Relaxed structures: amorphous Sn47Zn25Mg23In5 oxide

A learned potential made each cell by melting and quenching, and DFT then relaxed it at 0 K.

A cell of the glass, with its volume free (In2Mg9O60Sn19Zn10), relaxed in r2SCAN+rVV10:
100
Lattice="10.7878 0 0 0 10.7878 0 0 0 10.7878" pbc="T T T"
O 9.711 5.718 0.103
Sn 0.546 1.922 0.165
O 5.718 6.845 0.181
O 1.983 8.206 0.265
Sn 0.284 7.216 0.436
Zn 7.59 7.803 0.391
Sn 8.901 10.454 0.354
In 3.441 6.767 0.577
O 7.04 9.679 0.864
O 5.224 1.231 1.244
O 2.243 2.469 1.178
O 7.013 4.21 1.186
O 1.644 5.694 1.229
O 10.204 3.024 1.301
O 4.235 4.901 1.317
Mg 8.967 4.474 1.358
O 10.707 0.168 1.548
O 8.017 1.121 1.608
O 2.718 10.286 1.584
Zn 6.452 2.522 2.035
Sn 5.943 5.883 2.025
O 7.594 7.038 2.171
Sn 3.511 1.236 2.326
Sn 2.537 4.234 2.312
O 0.043 8.057 2.346
Zn 9.626 1.608 2.492
O 4.346 7.325 2.451
Zn 4.101 9.208 2.612
Zn 6.653 10.771 2.56
O 9.486 5.133 3.023
Zn 9.342 7.04 3.025
Sn 1.058 9.772 2.981
O 3.952 2.997 3.129
O 4.843 10.739 3.558
O 2.073 0.75 3.845
O 1.291 3.579 3.76
O 6.629 2.642 3.928
O 2.561 8.764 3.925
O 6.084 5.503 4.047
O 9.834 2.027 4.287
O 3.328 5.354 4.303
O 7.568 0.079 4.425
Sn 10.212 4.061 4.445
Mg 5.12 3.736 4.515
Sn 3.619 7.271 4.613
O 5.437 8.198 4.617
O 10.71 10.038 4.657
O 8.839 7.186 4.918
Sn 7.953 1.966 5.245
Mg 5.933 10.031 5.176
Zn 3.4 0.894 5.344
Mg 0.547 1.089 5.254
Sn 6.86 6.968 5.251
O 0.446 5.396 5.466
Zn 8.967 9.841 5.452
O 8.61 3.878 5.627
In 2.29 4.055 5.651
O 4.02 2.718 5.868
O 7.333 8.887 6.234
Sn 10.223 6.859 6.338
O 1.229 7.673 6.35
O 0.858 2.7 6.458
O 4.796 0.047 6.597
O 3.815 7.649 6.639
O 1.859 0.318 6.728
O 9.083 0.867 6.721
O 6.537 5.995 6.926
O 6.91 2.4 6.959
Zn 0.889 9.487 7.042
Mg 7.687 4.395 7.282
O 9.792 8.694 7.286
O 2.585 4.997 7.448
Mg 5.077 1.973 7.542
O 9.331 5.641 7.59
Sn 2.301 6.901 7.922
Sn 4.173 9.42 7.859
Sn 1.73 1.889 8.068
Sn 7.925 8.682 8.142
O 5.81 8.414 8.383
Sn 8.235 1.53 8.46
O 2.302 8.905 8.462
O 3.516 2.455 8.608
Mg 3.717 4.333 8.894
O 5.699 4.492 8.89
Sn 5.848 6.48 8.931
O 8.557 3.574 8.987
Sn 10.225 4.837 9.161
O 0.744 6.444 9.19
O 7.791 10.355 9.154
O 3.76 6.381 9.282
O 7.789 7.076 9.299
O 0.74 3.297 9.367
O 6.474 1.759 9.454
O 4.265 10.315 9.616
O 1.44 0.681 9.665
O 9.616 1.145 9.961
Zn 6.712 3.516 10.186
Mg 2.484 9.941 10.331
Mg 5.855 0.18 10.463
O 9.568 8.607 10.707

A cell of the glass, with its volume free (In2Mg9O60Sn19Zn10), relaxed in r2SCAN+rVV10:
100
Lattice="10.6448 0 0 0 10.6448 0 0 0 10.6448" pbc="T T T"
Mg 2.824 6.137 0.019
Mg 6.058 2.629 0.135
Sn 1.369 8.932 0.097
Zn 7.122 10.364 0.182
Sn 8.914 4.115 0.453
Mg 0.863 1.098 0.715
O 10.025 8.407 0.712
O 5.663 9.146 0.655
O 2.324 2.498 1.038
O 10.271 2.684 1.035
O 7.463 5.393 1.088
O 4.57 6.638 1.106
O 2.502 10.355 1.13
O 4.971 1.007 1.491
O 10.326 5.296 1.451
O 2.012 7.81 1.596
O 7.604 2.84 1.714
O 2.237 5.148 1.691
O 7.897 10.62 1.9
O 4.958 3.721 1.982
O 0.08 0.13 2.229
Sn 0.923 3.683 2.188
Zn 5.688 7.743 2.348
Sn 3.73 2.218 2.508
Sn 9.347 9.298 2.477
Mg 3.974 5.41 2.577
Sn 0.848 6.549 2.599
Sn 6.798 4.39 2.735
Mg 6.053 10.496 2.865
Zn 8.422 1.598 2.982
O 7.559 8.231 3.008
Mg 2.961 8.797 3.086
O 10.049 7.593 3.446
O 1.803 2.349 3.498
O 5.71 5.98 3.49
O 4.881 9.061 3.581
O 0.592 4.932 3.911
O 2.384 6.987 3.943
O 8.402 5.004 3.953
Sn 0.586 0.659 4.191
O 9.819 2.163 4.221
O 2.032 9.98 4.212
O 6.963 0.899 4.297
O 4.138 1.552 4.306
O 3.54 4.451 4.344
Sn 8.264 6.934 4.326
O 9.643 10.001 4.457
O 6.294 3.615 4.634
Mg 9.807 3.944 5.075
Sn 2.111 5.581 5.329
Mg 2.747 2.695 5.405
Sn 5.364 5.249 5.4
Zn 5.43 8.796 5.462
Zn 8.394 0.208 5.628
Sn 5.684 1.908 5.567
O 6.534 7.014 5.698
Zn 3.036 10.165 5.847
O 1.733 1.117 6.09
O 9.108 7.09 6.103
O 1.272 3.919 6.186
O 4.924 0.186 6.459
O 3.765 5.792 6.535
O 3.78 8.459 6.46
O 7.291 9.44 6.46
O 4.262 3.001 6.677
Zn 10.622 8.079 6.798
O 7.171 1.588 6.975
O 9.288 3.946 7.05
O 1.254 6.512 6.982
O 9.85 0.395 7.247
O 6.129 4.812 7.249
O 1.388 9.264 7.444
Sn 7.587 7.656 7.461
Sn 6.296 10.591 7.934
Sn 1.178 0.641 7.971
Sn 0.497 4.328 8.025
Sn 2.75 7.72 7.982
Sn 4.301 4.509 8.107
In 8.873 2.042 8.186
Zn 7.793 4.687 8.23
O 9.377 8.063 8.421
O 6.125 8.664 8.574
O 0.325 2.4 8.714
O 2.301 4.431 8.941
Zn 9.505 9.841 8.92
O 4.037 6.417 9.026
O 7.392 6.42 9.071
O 7.977 0.237 9.22
O 2.828 0.993 9.151
O 9.87 5.044 9.452
O 5.576 0.818 9.632
O 7.793 3.199 9.637
O 1.316 7.198 9.646
O 3.219 8.911 9.638
O 4.702 3.604 9.801
O 0.433 10.508 9.836
Zn 2.918 2.783 9.85
Mg 9.915 6.93 9.957
In 5.708 7.233 10.112
Sn 4.087 10.49 10.551

A cell of the glass, with its volume free (In2Mg10O61Sn19Zn10), relaxed in r2SCAN+rVV10:
102
Lattice="10.9071 0 0 0 10.9071 0 0 0 10.9071" pbc="T T T"
O 1.044 1.055 0.167
Mg 3.625 5.853 0.431
In 0.022 5.611 0.527
O 1.837 6.63 0.478
O 8.462 2.794 0.66
Zn 6.215 8.375 0.708
O 2.249 9.339 0.687
Mg 7.659 4.706 0.849
Sn 7.187 1.222 1.055
O 10.27 7.646 1.113
O 5.505 2.449 1.17
O 6.223 10.242 1.295
Sn 10.661 0.178 1.42
O 2.417 3.508 1.706
O 6.928 6.885 1.737
O 9.391 5.127 1.904
Sn 1.382 8.04 1.914
O 8.808 0.419 2.093
Zn 9.684 3.286 2.205
Mg 8.841 6.934 2.286
O 3.849 6.349 2.395
O 0.07 1.836 2.577
O 6.618 4.333 2.614
O 0.178 9.63 2.695
O 6.748 1.401 3.083
Sn 5.69 5.99 3.125
O 3.712 1.494 3.204
Sn 1.863 2.382 3.236
Sn 5.313 2.82 3.233
O 0.967 6.381 3.201
Zn 6.009 10.297 3.182
O 2.461 8.789 3.498
Sn 2.678 5.49 3.931
O 8.939 3.033 4.008
Sn 8.513 1.064 4.113
O 4.465 4.487 4.104
O 8.791 7.24 4.159
O 7.581 10.21 4.362
Sn 1.061 9.893 4.542
O 1.676 3.872 4.552
O 1.751 0.897 4.654
Zn 10.652 6.586 4.691
O 5.861 7.181 4.701
O 4.972 9.967 4.847
Zn 9.126 9.089 4.893
O 10.098 10.902 4.94
Mg 3.73 8.359 4.975
O 5.274 2.037 5.143
Sn 3.731 0.618 5.191
O 2.922 6.67 5.494
O 0.089 8.361 5.529
Sn 7.558 6.69 5.749
Sn 8.847 3.667 5.928
O 7.023 4.712 5.942
O 2.501 9.69 6.013
O 9.571 5.639 6.067
Zn 6.581 10.093 6.074
O 8.206 1.722 6.152
O 10.687 2.8 6.279
O 7.873 8.543 6.369
Mg 4.57 3.013 6.636
Mg 10.002 1.013 6.701
O 3.531 1.369 6.986
O 3.13 4.199 7.082
Sn 1.328 3.527 7.228
Zn 3.33 6.105 7.362
In 1.058 8.704 7.455
O 10.51 10.304 7.624
O 7.232 10.631 7.78
O 5.205 6.199 7.87
O 7.734 6.527 7.915
Zn 8.745 9.298 7.94
O 8.544 3.913 8.039
Mg 7.585 1.636 8.143
O 5.841 2.962 8.112
O 0.6 5.173 8.05
Sn 6.641 4.83 8.174
Sn 9.69 5.922 8.229
O 2.458 7.499 8.43
Zn 3.441 0.363 8.565
O 10.13 7.876 8.592
O 1.389 2.146 8.695
O 9.548 1.579 8.787
Mg 5.867 7.669 8.973
O 4.62 9.574 8.957
O 1.876 10.108 8.959
Sn 0.239 0.434 9.287
Zn 6.329 10.327 9.517
Mg 9.495 3.266 9.858
O 7.387 8.63 9.94
O 6.676 1.282 9.993
Sn 3.084 8.638 9.969
O 3.674 1.557 10.096
Sn 5.165 2.898 10.142
O 9.237 5.465 10.128
O 6.426 4.541 10.188
O 3.573 4.209 10.257
Mg 9.373 8.381 10.428
O 4.656 7.458 10.639
O 10.036 10.22 10.619
Sn 2.107 2.809 10.679
O 0.321 3.699 10.734

A cell of the glass, with its volume free (In2Mg9O60Sn19Zn10), relaxed in r2SCAN+rVV10:
100
Lattice="10.581 0 0 0 10.581 0 0 0 10.581" pbc="T T T"
O 3.686 4.045 0.092
O 5.787 6.742 0.345
O 1.136 0.641 0.406
Sn 0.098 5.005 0.388
Sn 2.021 7.606 0.492
O 7.003 9.682 0.529
O 9.165 1.827 0.725
Zn 5.168 10.554 0.797
O 6.052 1.766 0.911
Mg 2.7 2.696 1.359
Sn 4.763 5.24 1.361
O 0.404 6.792 1.53
O 9.904 9.488 1.596
O 6.535 4.389 1.727
O 9.186 4.566 1.698
O 3.078 6.392 1.791
O 8.191 7.168 1.751
O 1.091 3.896 1.911
Mg 6.501 8.191 1.883
Mg 8.258 0.161 1.955
O 2.218 8.863 2.061
O 4.917 9.327 2.337
Sn 1.048 10.484 2.329
O 2.693 1.079 2.547
Sn 9.861 2.929 2.536
O 4.111 3.574 2.619
Sn 6.322 2.592 2.676
Zn 7.794 5.5 2.688
O 8.167 1.988 3.02
O 5.29 6.649 3.046
Sn 9.688 7.819 2.979
Mg 1.53 5.701 3.06
Sn 3.76 8.003 3.217
O 0.088 1.302 3.33
O 8.028 9.166 3.467
O 6.169 0.673 3.565
In 4.168 0.574 3.822
O 0.349 9.159 3.924
O 10.545 6.316 4.165
O 5.993 3.411 4.451
O 2.132 4.531 4.535
O 7.758 5.928 4.548
O 2.512 7.154 4.519
O 9.687 3.578 4.563
Sn 3.991 3.826 4.607
O 3.362 9.572 4.821
Zn 6.055 6.587 4.905
Zn 7.817 4.09 5.113
Sn 7.204 10.006 5.08
Mg 10.301 1.708 5.209
O 3.518 2.01 5.281
O 5.699 8.432 5.298
Sn 1.547 8.784 5.489
Sn 0.397 4.798 5.683
O 4.727 5.297 5.843
O 8.61 0.864 5.896
O 1.019 0.186 6.002
O 5.807 0.353 6.207
O 0.797 2.882 6.441
Zn 3.19 6.353 6.43
Sn 4.569 9.407 6.725
O 7.028 3.534 6.824
O 0.054 8.178 6.803
O 7.992 9.088 6.835
Sn 2.382 1.767 6.945
O 9.419 5.38 6.859
O 2.872 8.213 7.041
Mg 7.114 1.602 7.105
In 9.868 10.149 7.133
O 1.584 5.566 7.152
Mg 8.544 7.209 7.219
O 3.442 0.178 7.735
Sn 5.422 4.613 7.731
O 3.687 3.176 7.914
O 6.994 5.977 7.922
Sn 8.328 4.414 8.223
Zn 1.107 7.208 8.162
O 5.603 8.755 8.329
O 4.044 5.885 8.417
O 1.205 1.007 8.471
O 8.872 2.563 8.645
O 6.645 0.911 8.86
Mg 2.525 4.563 8.963
Sn 7.27 9.642 9.042
O 9.329 10.544 9.112
O 6.322 3.712 9.329
O 8.471 8.008 9.262
Zn 4.793 7.375 9.368
O 1.044 8.742 9.6
Sn 2.482 10.357 9.559
Sn 10.41 1.743 9.738
Zn 4.737 2.529 9.775
O 0.845 3.499 9.796
O 9.108 5.418 9.769
O 1.506 6.083 9.842
Mg 7.45 2.196 10.153
O 3.53 8.677 10.207
Zn 9.814 9.005 10.319
Zn 7.686 6.578 10.411
O 3.768 1.005 10.456

A cell of the glass, with its volume free (In2Mg9O60Sn19Zn10), relaxed in r2SCAN+rVV10:
100
Lattice="10.72 0 0 0 10.72 0 0 0 10.72" pbc="T T T"
Sn 10.012 2.516 0.146
O 1.238 7.154 0.245
Sn 8.043 10.209 0.241
Zn 1.19 5.211 0.316
O 3.823 7.147 0.456
O 6.077 5.243 0.645
O 1.665 9.689 0.61
O 0.979 1.51 0.855
O 2.932 4.47 0.957
O 3.676 1.591 1.114
Sn 7.163 7.062 1.166
O 6.431 0.64 1.33
O 0.24 3.945 1.344
O 8.521 3.238 1.572
Mg 2.201 2.866 1.741
Sn 4.369 5.517 1.723
Sn 2.348 8.083 1.691
O 9.178 0.267 1.822
O 7.679 8.863 1.773
Zn 0.337 10.639 2.013
Zn 4.632 0.308 2.32
Zn 7.62 1.798 2.308
O 3.942 9.192 2.452
O 8.428 6.16 2.654
O 5.741 6.858 2.693
Sn 9.599 4.402 2.882
O 0.756 8.502 2.888
O 3.114 6.635 3.048
O 5.195 4.265 3.222
Zn 8.084 10.061 3.27
O 1.344 0.508 3.554
O 0.311 5.629 3.571
Mg 9.969 7.357 3.605
O 2.485 3.264 3.699
Mg 6.787 5.392 3.733
O 10.225 2.745 4.01
O 4.718 1.062 4.14
O 7.669 1.163 4.101
Sn 4.644 8.119 4.055
O 8.126 4.073 4.45
Mg 1.423 9.522 4.388
In 2.166 5.421 4.507
Sn 4.484 3.014 4.616
O 9.077 9.16 4.615
Sn 1.213 2.058 4.747
O 6.284 9.258 4.665
O 3.199 9.222 5.039
Sn 8.773 2.247 5.417
O 6.767 6.382 5.442
Mg 6.366 0.599 5.529
O 9.375 6.727 5.455
O 4.187 6.992 5.611
Zn 3.823 0.091 5.739
Sn 7.694 8.166 5.72
O 3.6 4.388 5.772
O 5.857 2.619 6.036
O 2.601 1.482 6.073
O 0.726 8.959 6.061
O 10.671 1.178 6.175
Mg 9.791 10.144 6.322
In 8.193 5.166 6.412
O 1.689 6.253 6.379
O 8.107 0.69 6.634
Mg 2.726 8.104 6.619
O 1.034 3.546 6.691
Sn 0.01 7.291 6.923
O 5.158 0.154 7.136
O 8.883 3.351 7.062
Zn 5.322 6.495 7.107
O 9.056 8.587 7.341
O 6.562 8.195 7.471
Sn 2.656 4.466 7.567
Sn 1.355 1.717 7.734
Zn 4.986 2.142 7.739
O 9.557 6.073 8.027
O 6.923 5.637 8.159
Mg 10.338 4.233 8.305
O 3.846 8.312 8.295
Zn 7.93 1.481 8.444
O 3.188 2.631 8.392
O 4.033 5.659 8.39
O 1.289 7.938 8.401
Sn 5.407 9.485 8.681
O 1.449 0.072 8.857
Sn 8.121 7.513 8.911
O 1.49 5.243 9.06
O 0.478 2.717 9.204
O 6.259 2.725 9.271
O 6.88 10.677 9.338
Sn 2.778 6.93 9.417
O 8.936 3.743 9.658
Sn 7.153 4.508 9.818
Mg 0.48 8.971 9.844
O 4.283 10.712 9.858
O 9.05 1.012 9.994
O 9.262 8.841 10.036
O 6.519 8.148 10.113
Sn 2.502 0.596 10.5
Zn 5.473 1.432 10.542
O 8.31 6.201 10.478

A cell of the glass, with its volume free (In2Mg9O58Sn18Zn10), relaxed in r2SCAN+rVV10:
97
Lattice="10.5998 0 0 0 10.5998 0 0 0 10.5998" pbc="T T T"
O 1.879 4.071 0.111
Sn 0.684 5.657 0.109
O 8.85 0.047 0.35
O 6.396 8.583 0.379
O 3.626 10.501 0.362
Sn 2.302 8.955 0.547
O 6.175 0.708 0.602
Mg 0.08 0.809 0.689
Mg 5.341 3.789 0.833
Sn 8.625 4.251 0.839
O 4.571 5.61 1.054
O 1.708 6.962 1.138
Sn 6.236 6.824 1.216
O 8.564 8.18 1.736
Mg 7.142 9.871 1.7
Mg 4.554 1.072 1.835
O 10.41 4.605 1.816
O 7.084 5.121 1.832
O 3.734 8.243 1.787
Mg 1.414 3.24 1.927
O 1.106 9.93 1.877
O 8.016 2.771 2.119
Sn 3.204 6.282 2.329
O 0.175 1.734 2.515
O 2.812 1.818 2.595
O 5.307 2.925 2.62
O 2.407 4.61 3.024
O 5.59 10.264 2.998
O 5.783 7.302 3.117
Zn 9.029 1.639 3.317
O 8.313 10.454 3.3
Sn 9.475 8.73 3.38
Sn 1.562 0.509 3.51
Zn 3.697 3.27 3.647
Sn 6.84 3.781 3.584
Mg 10.004 5.321 3.615
O 0.059 7.136 3.689
Sn 4.409 8.82 3.673
O 3.174 7.225 4.103
O 8.105 5.215 4.237
O 3.169 10.308 4.52
O 0.156 9.838 4.556
O 8.05 8.176 4.733
Zn 6.832 10.141 4.651
O 5.463 4.889 4.77
Mg 6.639 6.663 4.838
O 7.938 2.521 4.865
In 1.425 7.031 5.211
O 1.035 1.558 5.252
O 10.592 4.589 5.34
O 5.376 8.561 5.478
O 3.513 2.957 5.554
Zn 1.513 3.39 5.711
O 5.846 0.807 5.798
Zn 3.936 1.047 5.933
Sn 10.269 0.443 6.182
In 8.623 4.463 6.18
O 2.34 5.386 6.174
Sn 4.236 4.737 6.392
O 8.392 10.238 6.381
O 2.349 8.307 6.621
O 10.451 7.501 6.739
Sn 8.559 8.206 6.678
Sn 7.27 1.72 6.777
O 7.683 6.416 6.78
O 6.83 3.666 7.131
Sn 4.244 8.26 7.126
O 9.295 1.944 7.164
O 4.906 6.432 7.279
Zn 0.758 5.131 7.427
O 0.509 10.141 7.703
O 1.418 3.234 7.804
O 3.634 1.082 8.033
O 9.544 4.643 8.057
O 4.211 4.021 8.275
Sn 1.027 8.212 8.258
O 5.382 9.359 8.334
Zn 10.29 2.831 8.636
Zn 2.033 0.184 8.696
O 6.771 1.115 8.666
Mg 8.403 6.101 8.725
O 8.468 8.172 8.706
Zn 6.051 4.511 8.76
O 1.248 6.309 8.897
Zn 6.488 8.026 9.141
O 2.798 8.839 9.09
Sn 2.782 2.911 9.267
Sn 4.938 0.455 9.528
O 6.63 6.15 9.72
O 1.366 1.486 9.916
O 0.435 8.772 10.133
O 6.997 3.513 10.286
Sn 7.749 1.597 10.38
O 4.335 2.387 10.435
O 9.51 2.648 10.406
O 9.318 5.911 10.46
Mg 9.118 8.73 10.525
